Relaxed structures from a DFT study of Mo((CH3)3CN)2(N(CH3)2)2 adsorbed on Mo(321) precovered with 5.4 Al per nm²

They can include metastable forms and reference structures, such as a clean host or a free molecule. Learned potentials proposed many of the starting structures, and made any amorphous part.

A slab (Al9Mo99), relaxed in rev-vdW-DF2 with the first 45 atoms held:
108
Lattice="13.6343 0 0 -5.9991 12.2436 0 0 0 25" pbc="T T F"
Mo 0 0 6
Mo 2.363 1.36 6
Mo 4.727 2.721 6
Mo 7.09 4.081 6
Mo 9.453 5.442 6
Mo -1.818 6.802 6
Mo 0.545 8.162 6
Mo 2.909 9.523 6
Mo 5.272 10.883 6
Mo 9.271 0.291 6.841
Mo 11.635 1.652 6.841
Mo 0.364 3.012 6.841
Mo 2.727 4.373 6.841
Mo 5.09 5.733 6.841
Mo 7.453 7.093 6.841
Mo -3.818 8.454 6.841
Mo -1.454 9.814 6.841
Mo 0.909 11.175 6.841
Mo 4.908 0.583 7.683
Mo 7.272 1.943 7.683
Mo 9.635 3.304 7.683
Mo -1.636 4.664 7.683
Mo 0.727 6.025 7.683
Mo 3.09 7.385 7.683
Mo 5.454 8.745 7.683
Mo 7.817 10.106 7.683
Mo -3.454 11.466 7.683
Mo 0.545 0.875 8.525
Mo 2.909 2.235 8.525
Mo 5.272 3.595 8.525
Mo 7.635 4.956 8.525
Mo 9.998 6.316 8.525
Mo -1.272 7.677 8.525
Mo 1.091 9.037 8.525
Mo 3.454 10.397 8.525
Mo 5.817 11.758 8.525
Mo 9.817 1.166 9.366
Mo 12.18 2.526 9.366
Mo 0.909 3.887 9.366
Mo 3.272 5.247 9.366
Mo 5.636 6.608 9.366
Mo 7.999 7.968 9.366
Mo -3.272 9.328 9.366
Mo -0.909 10.689 9.366
Mo 1.454 12.049 9.366
Mo 3.084 0.098 10.195
Mo 5.448 1.458 10.195
Mo 7.811 2.819 10.195
Mo 10.175 4.179 10.195
Mo -1.096 5.54 10.195
Mo 1.267 6.9 10.195
Mo 3.63 8.261 10.195
Mo 5.994 9.621 10.195
Mo -5.278 10.981 10.195
Mo 12.376 0.439 11.068
Mo 1.105 1.799 11.068
Mo 3.468 3.16 11.068
Mo 5.831 4.52 11.068
Mo 8.194 5.881 11.068
Mo -3.077 7.241 11.068
Mo -0.713 8.602 11.068
Mo 1.65 9.962 11.068
Mo 4.013 11.322 11.068
Mo 8.042 0.709 11.912
Mo 10.405 2.069 11.912
Mo -0.866 3.429 11.912
Mo 1.498 4.789 11.912
Mo 3.861 6.15 11.912
Mo 6.224 7.51 11.912
Mo 8.588 8.871 11.912
Mo -2.683 10.232 11.912
Mo -0.32 11.592 11.913
Mo 3.605 0.954 12.675
Mo 5.968 2.315 12.675
Mo 8.331 3.675 12.674
Mo 10.695 5.035 12.675
Mo -0.576 6.395 12.674
Mo 1.787 7.756 12.674
Mo 4.15 9.116 12.674
Mo 6.514 10.476 12.674
Mo -4.757 11.837 12.674
Mo 12.93 1.287 13.602
Mo 1.659 2.647 13.602
Mo 4.022 4.008 13.603
Mo 6.386 5.368 13.602
Mo 8.749 6.728 13.602
Mo -2.522 8.088 13.603
Mo -0.159 9.448 13.602
Mo 2.204 10.809 13.602
Mo 4.567 12.17 13.602
Mo 6.173 0.269 14.298
Mo 8.536 1.629 14.298
Mo 10.899 2.989 14.298
Mo -0.371 4.35 14.298
Mo 1.993 5.711 14.299
Mo 4.355 7.071 14.299
Mo 6.719 8.432 14.299
Mo -4.552 9.792 14.299
Mo -2.19 11.152 14.298
Al 1.575 0.376 15.189
Al 3.939 1.736 15.19
Al 6.302 3.096 15.19
Al 8.665 4.457 15.189
Al -2.605 5.816 15.19
Al -0.243 7.177 15.19
Al 2.12 8.537 15.19
Al 4.484 9.898 15.189
Al 6.847 11.259 15.189

A slab (Al9Mo99), relaxed in rev-vdW-DF2 with the first 45 atoms held:
108
Lattice="13.6343 0 0 -5.9991 12.2436 0 0 0 25" pbc="T T F"
Mo 0 0 6
Mo 2.363 1.36 6
Mo 4.727 2.721 6
Mo 7.09 4.081 6
Mo 9.453 5.442 6
Mo -1.818 6.802 6
Mo 0.545 8.162 6
Mo 2.909 9.523 6
Mo 5.272 10.883 6
Mo 9.271 0.291 6.841
Mo 11.635 1.652 6.841
Mo 0.364 3.012 6.841
Mo 2.727 4.373 6.841
Mo 5.09 5.733 6.841
Mo 7.453 7.093 6.841
Mo -3.818 8.454 6.841
Mo -1.454 9.814 6.841
Mo 0.909 11.175 6.841
Mo 4.908 0.583 7.683
Mo 7.272 1.943 7.683
Mo 9.635 3.304 7.683
Mo -1.636 4.664 7.683
Mo 0.727 6.025 7.683
Mo 3.09 7.385 7.683
Mo 5.454 8.745 7.683
Mo 7.817 10.106 7.683
Mo -3.454 11.466 7.683
Mo 0.545 0.875 8.525
Mo 2.909 2.235 8.525
Mo 5.272 3.595 8.525
Mo 7.635 4.956 8.525
Mo 9.998 6.316 8.525
Mo -1.272 7.677 8.525
Mo 1.091 9.037 8.525
Mo 3.454 10.397 8.525
Mo 5.817 11.758 8.525
Mo 9.817 1.166 9.366
Mo 12.18 2.526 9.366
Mo 0.909 3.887 9.366
Mo 3.272 5.247 9.366
Mo 5.636 6.608 9.366
Mo 7.999 7.968 9.366
Mo -3.272 9.328 9.366
Mo -0.909 10.689 9.366
Mo 1.454 12.049 9.366
Mo 3.085 0.097 10.198
Mo 5.451 1.454 10.19
Mo 7.815 2.82 10.197
Mo 10.181 4.185 10.189
Mo -1.09 5.55 10.2
Mo 1.276 6.905 10.204
Mo 3.64 8.273 10.225
Mo 5.995 9.627 10.238
Mo -5.272 10.99 10.223
Mo 3.47 3.148 11.039
Mo 5.826 4.509 11.036
Mo 8.197 5.877 11.049
Mo 12.378 0.416 11.073
Mo 1.104 1.784 11.068
Mo -3.073 7.237 11.068
Mo -0.721 8.594 11.075
Mo 1.658 9.942 11.076
Mo 4.021 11.297 11.087
Mo 8.024 0.704 11.883
Mo 10.389 2.052 11.902
Mo -0.883 3.413 11.893
Mo 1.48 4.763 11.9
Mo 3.852 6.162 11.917
Mo 6.197 7.523 11.908
Mo 8.58 8.877 11.909
Mo -2.698 10.222 11.918
Mo -0.345 11.586 11.904
Mo 3.601 0.941 12.673
Mo 5.967 2.293 12.686
Mo 8.338 3.655 12.679
Mo 10.713 5.017 12.688
Mo -0.563 6.385 12.683
Mo 1.798 7.736 12.685
Mo 6.55 10.528 12.8
Mo -4.748 11.893 12.751
Mo 4.198 9.174 12.876
Mo 12.884 1.301 13.498
Mo 1.604 2.657 13.535
Mo 3.982 3.947 13.507
Mo 6.368 5.286 13.503
Mo 8.704 6.65 13.508
Mo 2.161 10.83 13.534
Mo 4.519 12.185 13.512
Mo -0.171 9.446 13.598
Mo -2.524 8.065 13.653
Mo -4.517 9.762 14.244
Mo 6.174 0.25 14.297
Mo 8.553 1.616 14.289
Mo 10.931 3.005 14.307
Mo -0.296 4.36 14.31
Mo 6.788 8.361 14.313
Mo -2.212 11.118 14.283
Mo 2.039 5.703 14.371
Mo 4.43 6.997 14.369
Al 4.019 1.747 15.137
Al 2.316 8.603 15.107
Al 6.394 3.055 15.222
Al 8.747 4.421 15.217
Al -2.517 5.782 15.22
Al -0.118 7.204 15.167
Al 9.107 7.703 15.935
Al 4.394 4.854 15.954
Al 6.724 6.278 16.004

A slab (Al9C12H30Mo100N4), relaxed in rev-vdW-DF2 with the first 45 atoms held:
155
Lattice="13.6343 0 0 -5.9991 12.2436 0 0 0 30" pbc="T T F"
Mo 0 0 6
Mo 2.363 1.36 6
Mo 4.727 2.721 6
Mo 7.09 4.081 6
Mo 9.453 5.442 6
Mo -1.818 6.802 6
Mo 0.545 8.162 6
Mo 2.909 9.523 6
Mo 5.272 10.883 6
Mo 9.271 0.291 6.841
Mo 11.635 1.652 6.841
Mo 0.364 3.012 6.841
Mo 2.727 4.373 6.841
Mo 5.09 5.733 6.841
Mo 7.453 7.093 6.841
Mo -3.818 8.454 6.841
Mo -1.454 9.814 6.841
Mo 0.909 11.175 6.841
Mo 4.908 0.583 7.683
Mo 7.272 1.943 7.683
Mo 9.635 3.304 7.683
Mo -1.636 4.664 7.683
Mo 0.727 6.025 7.683
Mo 3.09 7.385 7.683
Mo 5.454 8.745 7.683
Mo 7.817 10.106 7.683
Mo -3.454 11.466 7.683
Mo 0.545 0.875 8.525
Mo 2.909 2.235 8.525
Mo 5.272 3.595 8.525
Mo 7.635 4.956 8.525
Mo 9.998 6.316 8.525
Mo -1.272 7.677 8.525
Mo 1.091 9.037 8.525
Mo 3.454 10.397 8.525
Mo 5.817 11.758 8.525
Mo 9.817 1.166 9.366
Mo 12.18 2.526 9.366
Mo 0.909 3.887 9.366
Mo 3.272 5.247 9.366
Mo 5.636 6.608 9.366
Mo 7.999 7.968 9.366
Mo -3.272 9.328 9.366
Mo -0.909 10.689 9.366
Mo 1.454 12.049 9.366
Mo 3.09 0.096 10.202
Mo 5.446 1.464 10.199
Mo 7.807 2.826 10.206
Mo 10.171 4.187 10.198
Mo -1.091 5.542 10.193
Mo 1.276 6.898 10.204
Mo 3.628 8.252 10.199
Mo 5.991 9.611 10.197
Mo -5.281 10.975 10.185
Mo 3.47 3.153 11.046
Mo 12.373 0.431 11.057
Mo 1.107 1.793 11.063
Mo 5.81 4.522 11.081
Mo 8.192 5.887 11.058
Mo -3.074 7.242 11.061
Mo -0.703 8.605 11.06
Mo 1.649 9.96 11.055
Mo 4.013 11.31 11.061
Mo 8.041 0.71 11.902
Mo 10.413 2.067 11.895
Mo -0.87 3.427 11.886
Mo 1.509 4.777 11.912
Mo 3.833 6.131 11.945
Mo 8.573 8.858 11.901
Mo -2.688 10.23 11.899
Mo -0.324 11.602 11.907
Mo 6.175 7.497 11.95
Mo -4.76 11.809 12.633
Mo 3.615 0.975 12.713
Mo 5.96 2.332 12.693
Mo 8.33 3.679 12.668
Mo 10.716 5.039 12.668
Mo -0.554 6.4 12.657
Mo 1.818 7.747 12.68
Mo 4.133 9.103 12.662
Mo 6.499 10.463 12.669
Mo 1.649 2.603 13.524
Mo 12.925 1.271 13.587
Mo 6.394 5.412 13.568
Mo 8.766 6.755 13.58
Mo -2.516 8.135 13.58
Mo -0.157 9.506 13.575
Mo 2.214 10.846 13.575
Mo 4.58 12.179 13.588
Mo 4.019 4.004 13.717
Mo 6.162 0.293 14.29
Mo 8.581 1.618 14.277
Mo 10.951 2.954 14.292
Mo -0.381 4.337 14.304
Mo 6.691 8.435 14.318
Mo -4.548 9.797 14.289
Mo -2.181 11.195 14.317
Mo 1.989 5.649 14.437
Mo 4.367 6.991 14.658
Al 1.546 0.319 15.105
Al 6.441 3.12 15.143
Al 8.882 4.5 15.052
Al -0.198 7.266 15.096
Al 2.152 8.627 15.116
Al 4.503 9.929 15.124
Al -2.515 5.892 15.155
Al 6.847 11.255 15.184
Al 3.86 1.733 15.357
H 1.169 3.052 16.184
Mo 4.073 4.443 16.374
H -0.114 4.34 16.479
N 1.919 5.014 16.531
N 4.517 6.371 16.632
C 0.927 3.966 16.739
H 7.133 5.726 16.664
H 6.734 7.588 16.713
N 6.281 3.811 16.951
N 3.626 2.637 17.056
H 8.284 4.471 17.251
C 7.234 4.854 17.313
H 2.197 6.933 17.345
H 6.023 1.796 17.543
H 0.551 6.285 17.535
H 3.894 9.041 17.452
H 1.994 0.283 17.605
C 1.63 6.028 17.55
C 6.321 7.764 17.723
H 4.507 0.168 17.823
H 1.087 1.802 17.814
H 0.82 3.715 17.811
H 7.621 2.474 17.907
C 6.537 2.698 17.878
C 4.902 7.127 17.884
H 6.282 8.853 17.855
C 1.896 1.194 18.22
C 3.264 1.918 18.322
C 3.982 8.31 18.27
H 7.123 5.16 18.366
H 7.044 7.362 18.447
H 1.867 5.653 18.564
H 2.977 8.008 18.582
C 4.233 0.766 18.707
H 6.215 2.951 18.904
H 5.321 5.211 18.899
C 4.838 6.175 19.097
H 4.445 8.828 19.124
H 1.596 0.86 19.226
H 5.143 1.112 19.206
H 2.438 3.684 19.314
H 3.716 0.095 19.41
H 3.794 5.973 19.371
C 3.206 2.916 19.488
H 4.174 3.419 19.618
H 5.327 6.635 19.97
H 2.962 2.396 20.427

A slab (Al9C12H30Mo100N4), relaxed in rev-vdW-DF2 with the first 45 atoms held:
155
Lattice="13.6343 0 0 -5.9991 12.2436 0 0 0 30" pbc="T T F"
Mo 0 0 6
Mo 2.363 1.36 6
Mo 4.727 2.721 6
Mo 7.09 4.081 6
Mo 9.453 5.442 6
Mo -1.818 6.802 6
Mo 0.545 8.162 6
Mo 2.909 9.523 6
Mo 5.272 10.883 6
Mo 9.271 0.291 6.841
Mo 11.635 1.652 6.841
Mo 0.364 3.012 6.841
Mo 2.727 4.373 6.841
Mo 5.09 5.733 6.841
Mo 7.453 7.093 6.841
Mo -3.818 8.454 6.841
Mo -1.454 9.814 6.841
Mo 0.909 11.175 6.841
Mo 4.908 0.583 7.683
Mo 7.272 1.943 7.683
Mo 9.635 3.304 7.683
Mo -1.636 4.664 7.683
Mo 0.727 6.025 7.683
Mo 3.09 7.385 7.683
Mo 5.454 8.745 7.683
Mo 7.817 10.106 7.683
Mo -3.454 11.466 7.683
Mo 0.545 0.875 8.525
Mo 2.909 2.235 8.525
Mo 5.272 3.595 8.525
Mo 7.635 4.956 8.525
Mo 9.998 6.316 8.525
Mo -1.272 7.677 8.525
Mo 1.091 9.037 8.525
Mo 3.454 10.397 8.525
Mo 5.817 11.758 8.525
Mo 9.817 1.166 9.366
Mo 12.18 2.526 9.366
Mo 0.909 3.887 9.366
Mo 3.272 5.247 9.366
Mo 5.636 6.608 9.366
Mo 7.999 7.968 9.366
Mo -3.272 9.328 9.366
Mo -0.909 10.689 9.366
Mo 1.454 12.049 9.366
Mo 3.078 0.09 10.216
Mo 5.442 1.452 10.202
Mo 7.803 2.811 10.191
Mo 10.17 4.177 10.186
Mo -1.098 5.545 10.188
Mo 1.268 6.911 10.189
Mo 3.633 8.271 10.194
Mo 6 9.626 10.215
Mo -5.269 10.981 10.214
Mo 12.385 0.431 11.071
Mo 1.111 1.788 11.053
Mo 3.475 3.156 11.053
Mo 5.837 4.52 11.059
Mo 8.196 5.87 11.054
Mo -3.078 7.241 11.057
Mo -0.724 8.608 11.068
Mo 1.646 9.967 11.07
Mo 4.019 11.319 11.075
Mo 8.028 0.693 11.912
Mo 10.389 2.063 11.891
Mo -0.873 3.431 11.88
Mo 1.498 4.798 11.884
Mo 3.862 6.158 11.9
Mo 6.222 7.506 11.903
Mo 8.563 8.857 11.909
Mo -2.732 10.221 11.943
Mo -0.367 11.579 11.948
Mo -0.566 6.385 12.645
Mo 3.592 0.952 12.683
Mo 5.957 2.306 12.683
Mo 8.331 3.653 12.662
Mo 10.702 5.018 12.654
Mo 1.79 7.759 12.666
Mo 4.166 9.117 12.678
Mo 6.561 10.472 12.739
Mo -4.734 11.84 12.763
Mo 12.924 1.32 13.517
Mo 8.759 6.691 13.543
Mo 1.68 2.705 13.556
Mo 4.041 4.062 13.571
Mo 6.397 5.369 13.574
Mo -2.542 8.076 13.588
Mo -0.181 9.449 13.581
Mo 2.2 10.807 13.601
Mo 4.57 12.179 13.585
Mo 6.157 0.281 14.315
Mo 8.537 1.609 14.287
Mo 10.914 2.971 14.288
Mo -0.348 4.348 14.275
Mo 2.014 5.719 14.29
Mo 4.347 7.072 14.288
Mo 6.712 8.396 14.339
Mo -4.469 9.68 14.527
Mo -2.241 11.14 14.537
Al 3.966 1.869 15.124
Al -0.194 7.131 15.132
Al 1.564 0.629 15.195
Al 6.338 3.126 15.184
Al 8.712 4.415 15.163
Al -2.571 5.784 15.154
Al 2.14 8.547 15.173
Al 4.521 9.947 15.165
Al 6.948 11.347 15.268
H 7.786 7.063 16.014
H 11.968 1.847 16.183
H 6.388 8.178 16.523
N 8.939 9.444 16.579
N -1.742 10.72 16.625
N 0.381 0.023 16.683
H 0.54 2.829 16.679
H -2.225 8.644 16.701
H 0.308 11.239 16.722
C 7.294 7.604 16.848
H -0.506 9.037 16.967
H 5.183 0.353 17.064
H 11.305 0.475 17.109
Mo -3.866 11.081 17.056
C 11.945 1.368 17.186
C -1.547 9.365 17.168
C -0.653 11.522 17.207
H 6.895 6.821 17.513
H 9.89 7.055 17.49
C -0.263 1.035 17.639
C 8.279 8.518 17.564
C 0.528 2.348 17.672
H 11.48 2.074 17.892
H 1.571 2.196 17.976
H 6.67 9.873 18.095
H 3.483 1.313 18.16
C 9.338 7.64 18.244
H -1.679 9.366 18.269
H -0.54 11.315 18.289
H 0.063 3.053 18.38
C 7.475 9.316 18.597
H -3.571 8.234 18.815
H 8.85 6.934 18.933
N -3.276 11.704 18.872
C 13.25 0.476 19.064
C 3.362 0.752 19.098
H 8.091 10.036 19.15
H 6.576 11.854 19.091
H 7.016 8.627 19.324
H 0.593 0.177 19.46
H 4.358 0.638 19.565
H 12.829 1.251 19.722
H 2.743 1.365 19.784
H -3.678 9.933 19.966
C -3.262 10.937 20.105
H -2.229 10.832 20.491
H -3.853 11.447 20.893

A slab (Al9C12H30Mo100N4), relaxed in rev-vdW-DF2 with the first 45 atoms held:
155
Lattice="13.6343 0 0 -5.9991 12.2436 0 0 0 30" pbc="T T F"
Mo 0 0 6
Mo 2.363 1.36 6
Mo 4.727 2.721 6
Mo 7.09 4.081 6
Mo 9.453 5.442 6
Mo -1.818 6.802 6
Mo 0.545 8.162 6
Mo 2.909 9.523 6
Mo 5.272 10.883 6
Mo 9.271 0.291 6.841
Mo 11.635 1.652 6.841
Mo 0.364 3.012 6.841
Mo 2.727 4.373 6.841
Mo 5.09 5.733 6.841
Mo 7.453 7.093 6.841
Mo -3.818 8.454 6.841
Mo -1.454 9.814 6.841
Mo 0.909 11.175 6.841
Mo 4.908 0.583 7.683
Mo 7.272 1.943 7.683
Mo 9.635 3.304 7.683
Mo -1.636 4.664 7.683
Mo 0.727 6.025 7.683
Mo 3.09 7.385 7.683
Mo 5.454 8.745 7.683
Mo 7.817 10.106 7.683
Mo -3.454 11.466 7.683
Mo 0.545 0.875 8.525
Mo 2.909 2.235 8.525
Mo 5.272 3.595 8.525
Mo 7.635 4.956 8.525
Mo 9.998 6.316 8.525
Mo -1.272 7.677 8.525
Mo 1.091 9.037 8.525
Mo 3.454 10.397 8.525
Mo 5.817 11.758 8.525
Mo 9.817 1.166 9.366
Mo 12.18 2.526 9.366
Mo 0.909 3.887 9.366
Mo 3.272 5.247 9.366
Mo 5.636 6.608 9.366
Mo 7.999 7.968 9.366
Mo -3.272 9.328 9.366
Mo -0.909 10.689 9.366
Mo 1.454 12.049 9.366
Mo 3.086 0.092 10.21
Mo 5.444 1.45 10.208
Mo 7.806 2.813 10.195
Mo 10.171 4.175 10.188
Mo -1.098 5.544 10.19
Mo 1.264 6.911 10.191
Mo 3.629 8.266 10.193
Mo 5.997 9.621 10.192
Mo -5.272 10.983 10.205
Mo 12.378 0.43 11.057
Mo 1.111 1.789 11.06
Mo 3.475 3.154 11.053
Mo 5.839 4.518 11.057
Mo 8.198 5.875 11.061
Mo -3.078 7.238 11.062
Mo -0.723 8.609 11.073
Mo 1.64 9.966 11.067
Mo 4.014 11.322 11.064
Mo 8.021 0.697 11.921
Mo 10.398 2.059 11.897
Mo -0.87 3.43 11.889
Mo 1.497 4.793 11.89
Mo 3.862 6.156 11.899
Mo 6.226 7.506 11.904
Mo 8.585 8.861 11.905
Mo -2.735 10.212 11.942
Mo -0.37 11.575 11.959
Mo 10.704 5.021 12.648
Mo 3.601 0.935 12.695
Mo 5.96 2.31 12.68
Mo 8.332 3.662 12.673
Mo -0.57 6.387 12.653
Mo 1.785 7.753 12.662
Mo 4.157 9.116 12.667
Mo 6.55 10.461 12.655
Mo -4.724 11.842 12.703
Mo 12.92 1.299 13.569
Mo 1.679 2.703 13.558
Mo 4.047 4.065 13.566
Mo 6.405 5.386 13.591
Mo 8.762 6.725 13.568
Mo -2.532 8.097 13.586
Mo -0.182 9.46 13.606
Mo 2.206 10.797 13.579
Mo 4.566 12.169 13.596
Mo 8.562 1.625 14.296
Mo 10.919 2.964 14.291
Mo -0.338 4.328 14.286
Mo 2.015 5.713 14.292
Mo 4.363 7.074 14.296
Mo 6.711 8.414 14.29
Mo 6.184 0.264 14.383
Mo -4.539 9.752 14.529
Mo -2.195 11.154 14.612
Al 4.056 1.872 15.069
Al -2.526 5.753 15.122
Al -0.194 7.153 15.143
Al 6.867 11.267 15.098
Al 1.507 0.552 15.167
Al 6.373 3.148 15.169
Al 8.719 4.462 15.17
Al 2.15 8.519 15.165
Al 4.482 9.91 15.177
H 0.611 10.951 16.072
H 7.433 7.688 16.585
H 6.257 0.422 16.688
H -2.545 8.3 16.706
N 9.091 9.027 16.658
N -2.041 11.072 16.764
H 9.82 7.055 16.887
C 0.387 11.592 16.954
N 1.378 0.732 17.126
C -3.52 8.087 17.158
C 7.802 8.555 17.189
H 7.046 9.348 17.182
Mo -3.886 10.937 17.219
H 12.94 0.247 17.339
H -0.468 8.966 17.333
H 3.319 1.572 17.398
H -0.319 1.987 17.378
H 1.967 2.724 17.569
H 1.283 11.548 17.594
C 0.038 0.988 17.688
C -0.855 11.082 17.688
C 2.292 1.689 17.779
H 7.921 8.183 18.225
C -0.6 9.652 18.184
H -3.448 8.141 18.26
H 4.879 0.811 18.601
H 0.08 0.939 18.79
H -1.437 9.3 18.803
H 0.32 9.623 18.789
H 2.312 1.524 18.87
C -1.07 11.998 18.901
N -4.195 10.77 18.966
H -1.99 11.73 19.433
H -0.218 11.889 19.589
H 7.144 9.514 19.801
H 6.942 11.28 19.912
C -4.659 10.591 20.326
H 9.379 8.442 20.367
C 7.446 10.411 20.358
H 1.248 0.491 20.759
C -3.973 9.347 20.923
H -2.879 9.453 20.887
C -4.28 11.828 21.164
H -3.192 11.978 21.181
H 7.099 10.305 21.397
H -4.278 9.215 21.972
H -4.626 11.695 22.2

A slab (Al9C12H30Mo100N4), relaxed in rev-vdW-DF2 with the first 45 atoms held:
155
Lattice="13.6343 0 0 -5.9991 12.2436 0 0 0 30" pbc="T T F"
Mo 0 0 6
Mo 2.363 1.36 6
Mo 4.727 2.721 6
Mo 7.09 4.081 6
Mo 9.453 5.442 6
Mo -1.818 6.802 6
Mo 0.545 8.162 6
Mo 2.909 9.523 6
Mo 5.272 10.883 6
Mo 9.271 0.291 6.841
Mo 11.635 1.652 6.841
Mo 0.364 3.012 6.841
Mo 2.727 4.373 6.841
Mo 5.09 5.733 6.841
Mo 7.453 7.093 6.841
Mo -3.818 8.454 6.841
Mo -1.454 9.814 6.841
Mo 0.909 11.175 6.841
Mo 4.908 0.583 7.683
Mo 7.272 1.943 7.683
Mo 9.635 3.304 7.683
Mo -1.636 4.664 7.683
Mo 0.727 6.025 7.683
Mo 3.09 7.385 7.683
Mo 5.454 8.745 7.683
Mo 7.817 10.106 7.683
Mo -3.454 11.466 7.683
Mo 0.545 0.875 8.525
Mo 2.909 2.235 8.525
Mo 5.272 3.595 8.525
Mo 7.635 4.956 8.525
Mo 9.998 6.316 8.525
Mo -1.272 7.677 8.525
Mo 1.091 9.037 8.525
Mo 3.454 10.397 8.525
Mo 5.817 11.758 8.525
Mo 9.817 1.166 9.366
Mo 12.18 2.526 9.366
Mo 0.909 3.887 9.366
Mo 3.272 5.247 9.366
Mo 5.636 6.608 9.366
Mo 7.999 7.968 9.366
Mo -3.272 9.328 9.366
Mo -0.909 10.689 9.366
Mo 1.454 12.049 9.366
Mo 3.084 0.105 10.192
Mo 5.448 1.464 10.19
Mo 7.818 2.817 10.192
Mo 10.182 4.179 10.211
Mo -1.1 5.532 10.212
Mo 1.261 6.895 10.201
Mo 3.626 8.255 10.192
Mo 5.991 9.62 10.191
Mo -5.284 10.986 10.188
Mo 12.37 0.442 11.068
Mo 1.093 1.805 11.071
Mo 3.465 3.164 11.062
Mo 5.833 4.516 11.063
Mo 8.199 5.875 11.058
Mo -3.077 7.229 11.062
Mo -0.707 8.597 11.054
Mo 1.656 9.96 11.058
Mo 4.017 11.316 11.06
Mo 8.043 0.699 11.9
Mo 10.394 2.059 11.922
Mo -0.914 3.415 11.949
Mo 1.457 4.777 11.943
Mo 3.846 6.141 11.907
Mo 6.219 7.506 11.9
Mo 8.585 8.868 11.894
Mo -2.687 10.238 11.891
Mo -0.316 11.591 11.9
Mo 8.366 3.654 12.647
Mo -4.755 11.825 12.64
Mo 3.608 0.953 12.661
Mo 5.984 2.308 12.665
Mo 10.725 5.034 12.733
Mo -0.593 6.391 12.672
Mo 1.783 7.752 12.678
Mo 4.153 9.105 12.667
Mo 6.522 10.468 12.663
Mo 12.904 1.311 13.613
Mo 1.652 2.634 13.565
Mo 4.02 4.001 13.596
Mo 6.361 5.373 13.575
Mo 8.748 6.74 13.583
Mo -2.512 8.139 13.565
Mo -0.138 9.495 13.575
Mo 2.219 10.818 13.582
Mo 4.575 12.168 13.568
Mo 6.179 0.272 14.287
Mo 8.536 1.627 14.346
Mo 2.012 5.719 14.317
Mo 4.372 7.063 14.299
Mo 6.736 8.413 14.294
Mo -4.537 9.772 14.289
Mo -2.172 11.147 14.288
Mo 10.973 3 14.627
Mo -0.393 4.374 14.555
Al 1.624 0.311 15.115
Al 8.606 4.483 15.059
Al -0.165 7.266 15.075
Al 3.957 1.721 15.166
Al 6.279 3.117 15.168
Al -2.629 6.017 15.213
Al 2.166 8.574 15.178
Al 4.533 9.879 15.168
Al 6.881 11.242 15.163
H 9.694 0.431 16.076
H 2.272 4.776 16.499
H 8.297 1.548 16.579
N 10.81 2.832 16.728
N 0.303 3.962 16.656
H -0.099 1.873 16.781
H 1.627 2.319 16.833
C 9.186 0.956 16.91
C 0.614 2.612 17.168
Mo -1.674 4.289 17.245
C 1.36 4.855 17.153
H 1.029 5.898 17.194
N -2.828 6.097 17.187
H 8.936 5.094 17.409
H 11.813 0.437 17.49
H -1.14 7.376 17.463
H -2.723 8.195 17.51
H 8.774 0.165 17.557
H 8.863 6.865 17.567
C 10.168 1.852 17.664
C 9.472 5.973 17.801
C -2.184 7.275 17.799
H 1.698 4.545 18.16
C 11.259 0.965 18.282
H 0.602 2.609 18.273
H 8.54 3.139 18.339
C 9.377 2.568 18.769
H 10.805 0.21 18.943
H 11.965 1.568 18.869
H 9.559 5.86 18.895
H -2.181 7.178 18.898
N -1.404 4.361 19.009
H 10.024 3.248 19.335
H 8.954 1.822 19.459
H -0.102 6.494 20.017
H 1.037 5.125 20.087
C -1.052 4.561 20.4
H 0.191 2.763 20.499
C 0.124 5.547 20.528
H -2.551 6.118 20.767
H 12.127 2.503 20.982
C -0.666 3.208 21.026
H 10.496 4.46 21.066
C -2.271 5.129 21.156
H 0.324 5.762 21.589
H -0.385 3.348 22.081
H -2.027 5.237 22.223
